Relaxed structures: F-43m CdSe(110) on R-3m RbLuO2(0001)

3 cells of CdSe(110) on 8 of RbLuO2(0001), with [001] along [1-100]; the film is strained by +3.9% and −4.6% in the plane and +1.1% along its normal. The learned potential PET-MAD placed the film on the substrate, for up to three pairs of terminations. DFT then relaxed up to 6 Å on each side of the interface, with the rest of the substrate held and the rest of the film rigid, and the same atoms of each slab alone.

The interface (33 Cd, 24 Lu, 48 O, 24 Rb and 33 Se atoms), relaxed in r2SCAN+rVV10:
162
Lattice="-5.0497 -2.9154 0 6.7329 -11.6617 0 0 0 57.6" pbc="T T F"
Rb 3.274 -11.717 7.225
Rb 1.591 -8.802 7.225
Rb -0.092 -5.886 7.225
Rb -1.775 -2.971 7.225
O 3.313 -9.748 9.104
O 1.63 -6.832 9.104
O -0.053 -3.917 9.104
O -1.737 -1.001 9.104
O 1.719 -12.611 9.185
O 0.036 -9.696 9.185
O -1.648 -6.78 9.185
O -3.331 -3.865 9.185
Lu 5.058 -10.683 10.184
Lu 3.375 -7.768 10.184
Lu 1.692 -4.853 10.184
Lu 0.008 -1.937 10.184
Lu 3.351 -13.613 10.289
Lu 1.668 -10.697 10.289
Lu -0.015 -7.782 10.289
Lu -1.699 -4.866 10.289
O 3.382 -11.652 11.413
O 5.024 -8.761 11.377
O 1.698 -8.737 11.413
O 0.015 -5.821 11.413
O 3.34 -5.846 11.377
O -1.668 -2.906 11.413
O 1.657 -2.93 11.377
O -0.026 -0.015 11.377
Rb 1.683 -12.634 13.462
Rb 0 -9.718 13.462
Rb 3.366 -9.718 13.462
Rb -1.683 -6.803 13.462
Rb 1.683 -6.803 13.462
Rb -3.366 -3.887 13.462
Rb 0 -3.887 13.462
Rb -1.683 -0.972 13.462
O 1.683 -10.69 15.573
O 5.05 -10.69 15.573
O 0 -7.774 15.573
O 3.366 -7.775 15.573
O -1.683 -4.859 15.573
O 1.683 -4.859 15.573
O -3.366 -1.944 15.573
O 0 -1.944 15.573
Lu 3.366 -11.662 16.684
Lu 1.683 -8.746 16.684
Lu 5.05 -8.746 16.684
Lu 0 -5.831 16.684
Lu 3.366 -5.831 16.684
Lu -1.683 -2.915 16.684
Lu 1.683 -2.915 16.684
Lu 0 0 16.684
O 1.683 -12.634 17.796
O 0 -9.718 17.796
O 3.366 -9.718 17.796
O -1.683 -6.803 17.796
O 1.683 -6.803 17.796
O -3.366 -3.887 17.796
O 0 -3.887 17.796
O -1.683 -0.972 17.796
Rb 1.683 -10.69 19.907
Rb 5.05 -10.69 19.907
Rb 0 -7.774 19.907
Rb 3.366 -7.775 19.907
Rb -1.683 -4.859 19.907
Rb 1.683 -4.859 19.907
Rb -3.366 -1.944 19.907
Rb 0 -1.944 19.907
O 3.344 -11.677 21.974
O 0.026 -11.646 22.021
O 1.663 -8.758 21.974
O -1.648 -8.726 22.025
O -3.329 -5.811 22.025
O -0.015 -5.841 21.975
O -5.021 -2.903 22.022
O -1.701 -2.929 21.975
Lu 3.375 -9.715 23.066
Lu 1.699 -6.796 23.061
Lu 0.016 -3.879 23.06
Lu -1.674 -0.968 23.066
Lu 1.666 -12.646 23.181
Lu -0.012 -9.723 23.188
Lu -1.681 -6.802 23.201
Lu -3.373 -3.896 23.191
O 5.002 -10.719 24.142
O 3.325 -7.799 24.143
O 1.653 -4.878 24.138
O -0.039 -1.968 24.143
O 1.731 -10.662 24.227
O 0.067 -7.735 24.241
O -1.612 -4.822 24.243
O -3.314 -1.917 24.23
Rb 3.404 -11.64 26.103
Rb 1.785 -8.692 26.108
Rb 0.236 -5.696 26.13
Rb -1.558 -2.841 26.111
Se 5.838 -10.352 28.219
Se 3.579 -6.44 28.183
Se 1.358 -2.59 28.178
Cd 0.532 -10.804 29.008
Cd -1.673 -6.906 29.022
Cd -3.935 -3.048 29.009
Cd 4.69 -11.011 30.525
Cd 2.456 -7.113 30.503
Cd 0.218 -3.229 30.499
Se 2.328 -9.775 30.577
Se 0.096 -5.886 30.61
Se -2.152 -2.012 30.584
Se 0.939 -13.176 32.715
Se -1.308 -9.295 32.71
Se -3.555 -5.404 32.709
Cd 1.057 -10.516 32.824
Cd -1.199 -6.638 32.837
Cd -3.433 -2.746 32.827
Se 2.38 -9.754 34.95
Se 0.136 -5.867 34.95
Se -2.108 -1.979 34.95
Cd 4.736 -10.985 34.95
Cd 2.492 -7.097 34.95
Cd 0.248 -3.21 34.95
Se 0.978 -13.155 37.135
Cd 1.089 -10.499 37.136
Se -1.267 -9.268 37.135
Cd -1.155 -6.612 37.136
Se -3.511 -5.381 37.135
Cd -3.399 -2.724 37.136
Cd 4.736 -10.985 39.321
Se 2.38 -9.754 39.32
Cd 2.492 -7.097 39.321
Se 0.136 -5.867 39.32
Cd 0.248 -3.21 39.321
Se -2.108 -1.979 39.32
Se 0.978 -13.155 41.505
Cd 1.089 -10.499 41.506
Se -1.267 -9.268 41.505
Cd -1.155 -6.612 41.506
Se -3.511 -5.381 41.505
Cd -3.399 -2.724 41.506
Cd 4.736 -10.985 43.691
Se 2.38 -9.754 43.69
Cd 2.492 -7.097 43.691
Se 0.136 -5.867 43.69
Cd 0.248 -3.21 43.691
Se -2.108 -1.979 43.69
Cd 1.059 -10.52 45.831
Cd -1.186 -6.633 45.831
Cd -3.43 -2.746 45.831
Se 0.943 -13.177 45.911
Se -1.301 -9.29 45.911
Se -3.545 -5.403 45.911
Se 2.363 -9.766 48.008
Se 0.119 -5.879 48.008
Se -2.125 -1.992 48.008
Cd 4.725 -10.994 48.155
Cd 2.48 -7.106 48.155
Cd 0.236 -3.219 48.155
Cd 0.674 -10.743 49.731
Cd -1.571 -6.856 49.731
Cd -3.815 -2.968 49.731
Se 5.872 -10.334 50.419
Se 3.628 -6.447 50.419
Se 1.384 -2.559 50.419

The strained slab of F-43m CdSe(110) alone (33 Cd and 33 Se atoms), relaxed in r2SCAN+rVV10:
66
Lattice="-5.0497 -2.9154 0 6.7329 -11.6617 0 0 0 35.84" pbc="T T F"
Se 5.928 -10.303 6.821
Se 3.684 -6.416 6.821
Se 1.44 -2.529 6.822
Cd 0.73 -10.712 7.508
Cd -1.514 -6.825 7.508
Cd -3.759 -2.938 7.508
Cd 4.781 -10.962 9.084
Cd 2.537 -7.075 9.085
Cd 0.292 -3.188 9.085
Se 2.421 -9.734 9.231
Se 0.176 -5.847 9.231
Se -2.067 -1.96 9.231
Se 0.996 -13.149 11.334
Se -1.248 -9.261 11.335
Se -3.493 -5.374 11.334
Cd 1.112 -10.491 11.41
Cd -1.132 -6.604 11.41
Cd -3.376 -2.716 11.41
Se 2.434 -9.725 13.55
Se 0.19 -5.837 13.55
Se -2.054 -1.95 13.55
Cd 4.79 -10.955 13.551
Cd 2.546 -7.068 13.551
Cd 0.302 -3.181 13.551
Se 1.032 -13.126 15.735
Cd 1.143 -10.469 15.736
Se -1.213 -9.239 15.735
Cd -1.101 -6.582 15.736
Se -3.457 -5.351 15.735
Cd -3.345 -2.695 15.736
Cd 4.79 -10.955 17.921
Se 2.434 -9.725 17.92
Cd 2.546 -7.068 17.921
Se 0.19 -5.837 17.92
Cd 0.302 -3.181 17.921
Se -2.054 -1.95 17.92
Se 1.032 -13.126 20.105
Cd 1.143 -10.469 20.106
Se -1.213 -9.239 20.105
Cd -1.101 -6.582 20.106
Se -3.457 -5.351 20.105
Cd -3.345 -2.695 20.106
Cd 4.79 -10.955 22.292
Se 2.434 -9.725 22.291
Cd 2.546 -7.068 22.292
Se 0.19 -5.837 22.291
Cd 0.302 -3.181 22.292
Se -2.054 -1.95 22.291
Cd 1.113 -10.491 24.431
Cd -1.132 -6.604 24.431
Cd -3.376 -2.716 24.431
Se 0.997 -13.148 24.511
Se -1.247 -9.261 24.511
Se -3.492 -5.373 24.511
Se 2.417 -9.737 26.608
Se 0.173 -5.849 26.608
Se -2.071 -1.962 26.608
Cd 4.779 -10.964 26.756
Cd 2.534 -7.077 26.756
Cd 0.29 -3.19 26.756
Cd 0.728 -10.714 28.331
Cd -1.517 -6.826 28.331
Cd -3.761 -2.939 28.331
Se 5.926 -10.305 29.019
Se 3.682 -6.417 29.019
Se 1.438 -2.53 29.019
